Relaxed crystal structures

W5Al (Cmmm), relaxed in r2SCAN:
{"group": "Cmmm", "cell": {"a": 3.176, "b": 13.302, "c": 4.459}, "sites": [["W", "2a", 0, 0, 0], ["W", "4i", 0, 0.3382, 0], ["W", "4j", 0, 0.171, 0.5], ["Al", "2c", 0.5, 0, 0.5]]}

W7Al (Im-3m), relaxed in r2SCAN:
{"group": "Im-3m", "cell": {"a": 6.311}, "sites": [["Al", "2a", 0, 0, 0], ["W", "6b", 0, 0.5, 0.5], ["W", "8c", 0.25, 0.25, 0.25]]}

W5Al (Cmmm), relaxed in revTPSS:
{"group": "Cmmm", "cell": {"a": 3.161, "b": 13.253, "c": 4.43}, "sites": [["W", "2a", 0, 0, 0], ["W", "4i", 0, 0.3377, 0], ["W", "4j", 0, 0.1707, 0.5], ["Al", "2c", 0.5, 0, 0.5]]}

NbVW2 (Immm), relaxed in r2SCAN:
{"group": "Immm", "cell": {"a": 3.145, "b": 4.497, "c": 8.877}, "sites": [["Nb", "2a", 0, 0, 0], ["V", "2c", 0.5, 0.5, 0], ["W", "4j", 0.5, 0, 0.2537]]}
